Relaxed surfaces of N2S3O (Cc)

Miller indices refer to the conventional cell with roughly a = 7.6 Å, b = 9.2 Å, c = 7.0 Å, beta = 115.9°. A slab's termination, or an adsorbate's site, needn't be the most stable one. Unless it was free, the lattice is the bulk crystal's, which may come from another functional.

A (010) slab (12 N, 6 O and 18 S atoms), relaxed in r2SCAN+rVV10 with the first 22 atoms held:
36
Lattice="7.1064 0 0 3.4419 6.773 0 0 0 29.6289" pbc="T T F"
S 9.213 4.294 11.056
N 7.017 6.769 11.311
S 4.775 0.995 11.407
N 2.929 5.032 12.263
S 7.863 3.221 12.53
S 6.031 6.607 12.588
N 4.761 1.645 12.854
S 2.942 4.381 13.711
N 1.743 3.382 13.807
S 3.939 0.907 14.062
O 8.215 6.598 14.635
O 4.661 6.598 14.994
S 7.492 0.907 15.567
N 5.296 3.382 15.822
S 6.496 4.381 15.918
N 1.208 1.645 16.774
S 9.584 6.607 17.041
S 4.31 3.221 17.099
N 6.482 5.032 17.365
S 1.222 0.995 18.222
N 3.464 6.769 18.318
S 5.66 4.294 18.573
N 5.321 3.333 6.801
S 6.504 4.356 6.903
S 4.295 3.23 8.055
N 6.413 5.115 8.289
S 5.547 4.452 9.519
O 6.364 3.438 10.204
O 2.933 3.212 10.475
O 6.486 3.212 19.154
O 2.811 3.438 19.425
S 9.1 4.452 20.11
N 2.86 5.115 21.34
S 7.849 3.23 21.574
S 2.951 4.356 22.725
N 1.768 3.333 22.828

A (010) slab (12 N, 6 O and 18 S atoms), relaxed in r2SCAN+rVV10 with the first 12 atoms held:
36
Lattice="7.1064 0 0 3.4419 6.773 0 0 0 26.7735" pbc="T T F"
O 2.941 3.212 11.311
S 9.213 4.294 11.884
N 7.017 6.769 12.139
S 4.775 0.995 12.235
N 2.929 5.032 13.091
S 7.863 3.221 13.358
S 6.031 6.607 13.416
N 4.761 1.645 13.682
S 2.942 4.381 14.539
N 1.743 3.382 14.635
S 3.939 0.907 14.89
O 8.215 6.598 15.462
O 4.939 6.709 6.834
S 0.653 1.028 7.329
N 5.407 3.548 7.612
S 6.624 4.505 7.811
S 9.595 6.748 8.584
N 1.298 1.695 8.679
S 4.367 3.362 8.841
N 6.568 5.1 9.278
N 6.97 0.031 9.979
S 1.109 0.978 10.08
S 5.662 4.347 10.416
O 6.443 3.231 10.996
O 4.611 6.618 15.777
S 7.494 0.961 16.357
S 6.383 4.365 16.693
N 5.138 3.417 16.795
N 1.294 1.714 17.495
S 9.641 6.749 17.933
N 6.573 5.082 18.095
S 4.321 3.361 18.19
S 1.35 1.119 18.962
N 0.133 0.162 19.162
S 5.927 4.414 19.445
O 6.771 3.323 19.939

A (130) slab (16 N, 8 O and 24 S atoms), relaxed in r2SCAN+rVV10 with the first 27 atoms held:
48
Lattice="7.1064 0 0 -1.9436 11.116 0 0 0 28.5672" pbc="T T F"
S 2.589 0.775 11.099
N 4.65 10.32 11.441
S 3.939 2.354 12.01
S -0.611 6.283 12.297
S 2.478 8.773 12.42
N 5.296 5.331 12.615
O 4.773 1.598 12.973
S 4.663 10.313 13.028
O 1.22 1.744 13.302
S 0.386 2.965 13.386
N -0.624 7.465 13.356
N 3.464 9.439 13.521
S 4.31 5.701 13.847
N 1.208 4.13 14.19
S 5.66 7.28 14.759
S 3.054 0.092 15.046
S 6.142 2.583 15.169
N -0.089 10.257 15.363
O -0.613 6.524 15.721
S 1.222 4.122 15.777
N 3.04 1.274 16.105
O 2.941 6.67 16.05
S 2.106 7.891 16.135
N 0.022 3.248 16.27
S -1.075 10.627 16.596
N 2.929 9.055 16.939
S 2.218 1.09 17.507
S 1.134 7.211 6.909
N -0.03 6.248 7.327
N 0.999 8.564 7.721
S -1.077 6.762 8.454
S 0.131 8.58 9.117
S 4.763 1.356 9.545
N 3.539 0.419 9.834
O 0.958 8.064 10.216
O 4.643 7.926 10.541
N 4.769 2.53 10.603
S 3.821 9.151 10.641
S 0.766 7.514 17.932
O 3.042 0.338 18.476
S 2.955 9.043 18.527
O 6.479 0.665 18.63
S 5.666 1.877 18.819
N 1.761 8.166 19.03
N 6.539 3.003 19.635
S 4.419 1.419 20.67
S -0.479 2.933 21.213
N 5.443 2.059 21.752

A (110) slab (8 N, 4 O and 12 S atoms), relaxed in r2SCAN+rVV10 with the first 9 atoms held:
24
Lattice="5.8974 0 0 -2.0737 6.7971 0 0 0 23.9644" pbc="T T F"
O -1.024 4.794 9.889
S 1.733 3.838 10.891
S 3.94 2.226 11.11
N 2.583 2.843 11.748
S -0.993 6.721 12.217
N 3.428 6.257 12.565
N 0.005 5.771 12.958
S -0.592 4.559 13.854
S 3.169 5.317 13.88
S 2.128 2 6.772
N 0.641 1.556 7.087
N 3.111 1.01 7.482
S 0.348 0.595 8.389
S 0.408 6.616 8.386
S 4.059 3.668 9.372
N 2.47 4.033 9.492
O 0.264 1.43 9.602
S 3.033 1.567 14.781
N 1.451 1.954 14.929
O 3.109 6.163 15.085
O 3.87 2.689 15.255
S 0.73 1.778 16.338
S 2.921 0.154 16.553
N 1.584 0.793 17.2

A (131) slab (20 N, 10 O and 30 S atoms), relaxed in r2SCAN+rVV10 with the first 30 atoms held:
60
Lattice="7.7988 0 0 -3.4558 11.7592 0 0 0 27.4457" pbc="T T F"
S 4.062 9.237 11.026
S -0.412 11.197 11.024
N 5.507 4.358 11.175
O -2.36 8.854 11.414
S 2.227 4.034 11.535
N 1.888 2.507 11.578
N 3.611 10.566 11.867
S 0.539 2.028 12.339
N 1.098 4.813 12.333
S 2.744 7.895 12.293
O 0.302 11.058 12.314
S 3.066 10.405 13.349
S 4.626 2.04 13.393
S 0.152 4 13.392
N 2.616 8.92 13.543
O 6.003 1.657 13.781
N -1.004 7.069 13.946
S -0.665 8.596 13.903
N 4.176 3.369 14.235
S 3.308 0.698 14.661
O 0.866 3.861 14.682
S 5.446 6.59 14.706
N -1.794 9.375 14.7
S 3.63 3.208 15.716
S 1.735 6.602 15.761
S 5.059 8.562 15.759
N 3.18 1.723 15.911
O 3.112 6.219 16.149
S -0.1 1.399 16.27
N 3.904 11.632 16.313
N 4.214 5.19 6.716
S 4.56 6.718 6.741
S 2.881 4.697 7.499
N 3.431 7.487 7.537
S 2.473 6.66 8.583
S -0.819 4.67 8.663
O 0.56 4.285 9.026
N 1.277 9.657 9.168
S 1.665 11.175 9.168
N -1.295 5.99 9.495
S 5.658 3.327 9.946
O 3.172 6.506 9.87
N 4.015 0.226 9.956
S -0.068 9.214 9.963
S 5.97 5.841 10.99
N 1.289 7.948 16.574
O -2.035 8.425 17.044
N 6.574 2.181 17.068
S 0.423 5.295 17.069
S 2.556 11.155 17.083
S 0.784 7.812 18.08
S -1.16 11.204 18.106
S 5.661 1.369 18.176
N 0.334 6.331 18.305
O 0.214 10.803 18.469
N 1.893 0.822 18.898
O 6.401 1.22 19.431
S -2.486 9.962 19.465
S 1.365 0.737 20.392
N -2.565 11.035 20.673

A (22-1) slab (16 N, 8 O and 24 S atoms), relaxed in r2SCAN+rVV10 with the first 21 atoms held:
48
Lattice="5.8974 0 0 0.7462 12.7016 0 0 0 26.4243" pbc="T T F"
N 3.587 6.529 10.928
S 1.238 0.117 11.32
N 5.548 0.514 11.282
O 2.054 1.353 11.313
S 4.172 9.677 11.802
S 6.31 8.979 12.102
O 4.112 10.965 12.532
S 4.81 0.916 12.628
S 2.085 4.089 12.597
N 0.608 3.818 13.111
S 1.867 12.253 13.514
N 3.082 3.546 13.673
N 5.661 0.381 13.827
S 4.058 6.67 14.219
N 2.47 7.068 14.18
O 4.874 7.907 14.212
S 0.349 3.529 14.701
S 2.486 2.831 15
O 0.288 4.816 15.43
S 1.733 7.469 15.527
S 4.905 10.643 15.496
S 3.137 3.686 6.802
N 1.653 3.416 7.279
N 4.123 3.071 7.851
S 5.09 6.284 8.428
N 3.491 6.649 8.38
O 5.895 7.516 8.428
S 1.362 3.066 8.857
S 3.497 2.355 9.165
O 1.28 4.321 9.63
S 2.743 7.056 9.719
S 5.904 10.214 9.692
N 4.428 9.971 10.21
S 4.945 5.698 10.628
N 1.009 9.68 10.765
N 3.431 10.383 16.021
S 3.934 6.103 16.41
N 5.906 10.095 16.569
N 2.576 6.928 16.726
S 0.201 0.56 17.128
N 4.518 0.98 17.094
O 1.045 1.771 17.083
S 3.162 10.139 17.615
S 5.308 9.406 17.905
O 3.125 11.425 18.333
S 3.803 1.447 18.436
S 0.082 0.057 19.341
N 4.649 0.926 19.645

A (021) slab (12 N, 6 O and 18 S atoms), relaxed in r2SCAN+rVV10 with the first 17 atoms held:
36
Lattice="7.5974 0 0 0.5793 7.7773 0 0 0 25.0993" pbc="T T F"
N 2.762 7.174 10.475
N 0.573 3.146 10.67
S 6.737 3.704 10.95
S 1.328 7.621 10.911
S 3.353 5.777 11.048
N 0.754 6.532 11.912
S 3.395 2.053 12.053
O 3.981 3.39 12.302
S 1.785 5.506 12.664
S 4.963 0.614 12.838
N 2.364 1.678 13.268
O 2.371 6.179 13.846
N 6.561 4.558 14.149
N 4.372 0.53 14.345
S 2.938 1.088 14.625
S 5.127 5.004 14.585
S 7.152 3.161 14.722
N 5.915 1.999 6.684
S 4.505 2.462 7.188
S 6.517 0.613 7.272
N 3.933 1.373 8.182
S 7.204 4.689 8.379
O 7.782 6.028 8.611
S 4.961 0.331 8.923
S 1.181 3.25 9.18
N 6.175 4.281 9.575
O 5.571 0.986 10.091
N 4.556 3.922 15.592
S 7.743 7.213 15.716
O 0.186 0.763 15.911
S 5.606 2.931 16.389
S 1.63 5.759 16.626
N 6.658 6.924 16.911
O 6.202 3.637 17.526
N 0.991 5.75 18.113
S 7.162 6.356 18.303

A (100) slab (16 N, 8 O and 24 S atoms), relaxed in r2SCAN+rVV10 with the first 24 atoms held:
48
Lattice="7.1064 0 0 0 9.0221 0 0 0 25.5794" pbc="T T F"
N 1.319 2.551 10.187
N 4.873 6.471 10.187
S 1.333 1.104 10.837
S 4.886 7.918 10.837
S 0.497 3.758 10.925
S 4.05 5.264 10.925
N 0.133 1.008 11.836
N 3.686 8.014 11.836
S 6.254 2.285 11.998
O 1.331 4.331 12.006
O 4.884 4.691 12.006
S 2.701 6.737 11.998
N 3.152 1.96 13.573
N 6.705 7.062 13.573
S 3.165 3.407 14.224
S 6.718 5.615 14.224
S 2.329 0.753 14.311
S 5.882 8.269 14.311
N 1.965 3.503 15.223
N 5.519 5.519 15.223
O 3.163 0.18 15.393
S 0.98 2.226 15.384
S 4.533 6.796 15.384
O 6.716 8.842 15.393
N 6.647 1.894 6.725
N 3.094 7.128 6.725
S 6.737 3.334 7.382
S 3.183 5.688 7.382
S 5.758 0.726 7.456
S 2.205 8.296 7.456
N 5.524 3.512 8.357
N 1.971 5.51 8.357
O 6.556 0.09 8.522
O 3.003 8.932 8.522
S 4.496 2.278 8.555
S 0.943 6.744 8.555
N 4.971 2.542 16.974
N 1.418 6.48 16.974
S 5.076 1.127 17.697
S 4.151 3.758 17.718
S 0.598 5.264 17.718
S 1.523 7.895 17.697
N 3.914 1.026 18.741
O 4.999 4.384 18.742
O 1.445 4.638 18.742
N 0.361 7.996 18.741
S 2.889 2.271 18.882
S 6.442 6.752 18.882
